Relaxed structures: Fm-3m Al(100) on P21/c Ca3WO6(001)

4 cells of Al(100) on 1 of Ca3WO6(001), with [01-1] along [100]; the film is strained by +3.3% and −1.9% in the plane and −0.5% along its normal. The learned potential PET-MAD placed the film on the substrate, for up to three pairs of terminations. DFT then relaxed up to 6 Å on each side of the interface, with the rest of the substrate held and the rest of the film rigid, and the same atoms of each slab alone.

The interface (Al24Ca15O30W5), relaxed in r2SCAN+rVV10:
74
Lattice="5.5181 0 0 0 5.8114 0 0 0 44.8" pbc="T T F"
O 0.948 4.418 6.813
O 1.636 1.131 7.343
Ca 2.792 3.073 7.382
W 0.288 5.799 7.781
O 4.601 1.487 7.976
O 4.194 4.713 8.088
Ca 3.065 0.414 9.443
Ca 5.452 3.156 9.502
O 0.895 5.412 9.452
O 2.243 2.666 9.687
O 3.798 4.499 10.982
O 4.402 1.844 11.062
W 2.839 2.919 11.497
Ca 0.091 5.791 11.571
O 1.284 3.922 11.918
O 1.936 1.302 12.081
O 3.485 3.217 13.309
Ca 0.178 2.558 13.458
Ca 2.752 5.464 13.554
O 4.964 0.311 13.703
O 0.994 4.208 14.931
O 1.647 1.016 15.093
W 0.073 0 15.498
Ca 2.833 2.906 15.498
O 4.019 4.796 15.902
O 4.671 1.604 16.064
O 0.702 5.5 17.293
Ca 2.913 0.348 17.441
Ca 5.487 3.253 17.538
O 2.18 2.595 17.686
O 3.729 4.51 18.915
O 4.381 1.89 19.077
Ca 0.049 0 19.481
W 2.808 2.906 19.481
O 1.235 3.922 19.885
O 1.887 1.302 20.048
O 3.446 3.218 21.281
Ca 0.123 2.556 21.393
Ca 2.704 5.45 21.488
O 4.937 0.272 21.658
O 0.93 4.133 23.005
O 1.629 0.952 23.11
Ca 2.803 2.892 23.444
W 5.513 5.796 23.454
O 3.964 4.754 23.868
O 4.593 1.571 23.988
Ca 2.781 0.383 25.201
Ca 0.069 3.215 25.198
O 0.532 5.545 25.398
O 2.224 2.597 25.634
Al 0.266 5.695 27.251
Al 2.439 2.755 27.397
Al 5.184 2.563 28.124
Al 2.996 5.482 28.111
Al 1.301 4.051 29.848
Al 1.333 1.127 29.853
Al 4.099 1.098 30.09
Al 4.075 4.013 30.084
Al 2.691 2.565 31.975
Al 5.493 2.564 32.039
Al 2.679 5.467 32.039
Al 5.481 5.465 31.997
Al 1.328 1.11 34.065
Al 4.087 1.11 34.065
Al 1.328 4.015 34.065
Al 4.087 4.015 34.065
Al 2.704 2.562 36.066
Al 5.463 2.562 36.066
Al 2.704 5.468 36.066
Al 5.463 5.468 36.066
Al 1.324 1.106 38.086
Al 4.083 1.106 38.086
Al 1.324 4.012 38.086
Al 4.083 4.012 38.086

The strained slab of Fm-3m Al(100) alone (Al24), relaxed in r2SCAN+rVV10:
24
Lattice="5.5181 0 0 0 5.8114 0 0 0 24" pbc="T T F"
Al 2.724 2.552 6.924
Al 5.484 2.552 6.924
Al 2.724 5.457 6.924
Al 5.484 5.457 6.924
Al 1.345 1.099 8.922
Al 4.104 1.099 8.922
Al 1.345 4.005 8.922
Al 4.104 4.005 8.922
Al 2.725 2.552 10.982
Al 5.484 2.552 10.982
Al 2.725 5.458 10.982
Al 5.484 5.458 10.982
Al 1.346 1.099 13.004
Al 4.105 1.099 13.004
Al 1.346 4.005 13.004
Al 4.105 4.005 13.004
Al 2.722 2.552 15.005
Al 5.481 2.552 15.005
Al 2.722 5.458 15.005
Al 5.481 5.458 15.005
Al 1.342 1.096 17.025
Al 4.101 1.096 17.025
Al 1.342 4.001 17.025
Al 4.101 4.001 17.025

The interface (Al24Ca15O30W5), relaxed in r2SCAN+rVV10:
74
Lattice="5.5181 0 0 0 5.8114 0 0 0 44.8" pbc="T T F"
O 0.672 5.48 7.191
Ca 2.68 0.311 7.532
O 2.389 2.595 7.513
Ca 0.253 3.37 7.556
O 3.769 4.553 8.807
O 4.558 1.985 8.99
Ca 0.073 0.022 9.319
W 2.929 2.909 9.313
O 1.299 3.881 9.696
O 2.031 1.234 9.796
O 3.476 3.202 11.142
Ca 0.183 2.562 11.267
Ca 2.757 5.456 11.366
O 4.964 0.319 11.526
O 0.994 4.208 12.743
O 1.647 1.016 12.905
W 0.073 0 13.31
Ca 2.833 2.906 13.31
O 4.019 4.796 13.714
O 4.671 1.604 13.876
O 0.702 5.5 15.105
Ca 2.913 0.348 15.253
Ca 5.487 3.253 15.35
O 2.18 2.595 15.498
O 3.729 4.51 16.727
O 4.381 1.89 16.889
Ca 0.049 0 17.293
W 2.808 2.906 17.293
O 1.235 3.922 17.697
O 1.887 1.302 17.86
O 3.436 3.217 19.088
Ca 0.129 2.558 19.237
Ca 2.703 5.464 19.333
O 4.915 0.311 19.482
O 0.945 4.208 20.71
O 1.609 1.03 20.862
W 0.034 0.013 21.263
Ca 2.751 2.932 21.324
O 3.989 4.792 21.695
O 4.618 1.612 21.805
O 0.704 5.509 23.043
Ca 2.919 0.431 23.155
Ca 5.41 3.295 23.335
O 1.93 2.464 23.613
O 3.747 4.551 24.632
O 4.165 1.836 24.651
Ca 0.131 0.245 25.123
W 2.825 3.12 25.26
O 1.011 3.946 25.608
O 1.996 1.392 26.352
Al 3.579 1.365 27.447
Al 0.971 4.118 27.432
Al 3.693 4.134 27.721
Al 0.837 1.221 27.8
Al 2.303 2.696 29.641
Al 5.042 2.714 29.628
Al 2.282 5.605 29.583
Al 5.014 5.603 29.669
Al 0.91 4.168 31.627
Al 0.911 1.258 31.669
Al 3.676 1.25 31.667
Al 3.669 4.166 31.681
Al 2.292 2.708 33.685
Al 5.051 2.708 33.685
Al 2.292 5.614 33.685
Al 5.051 5.614 33.685
Al 0.909 1.255 35.686
Al 3.668 1.255 35.686
Al 0.909 4.161 35.686
Al 3.668 4.161 35.686
Al 2.288 2.705 37.706
Al 5.047 2.705 37.706
Al 2.288 5.611 37.706
Al 5.047 5.611 37.706
